Relaxed crystal structures

FeNiSb4 (P21), no spin, relaxed in r2SCAN:
{"group": "P2_1", "cell": {"a": 6.527, "b": 6.411, "c": 6.572, "beta": 116.96}, "sites": [["Fe", "2a", 0.2668, 0, 0.0265], ["Ni", "2a", 0.7304, 0.0005, 0.4695], ["Sb", "2a", 0.3567, 0.3533, 0.9253], ["Sb", "2a", 0.658, 0.6378, 0.5932], ["Sb", "2a", 0.1467, 0.6418, 0.111], ["Sb", "2a", 0.8534, 0.3638, 0.3792]]}

CrNi3Sb4 (P-3m1), relaxed in r2SCAN:
{"group": "P-3m1", "cell": {"a": 3.979, "c": 10.576}, "sites": [["Cr", "1a", 0, 0, 0], ["Ni", "1b", 0, 0, 0.5], ["Ni", "2c", 0, 0, 0.2572], ["Sb", "2d", "1/3", "2/3", 0.1457], ["Sb", "2d", "1/3", "2/3", 0.6199]]}
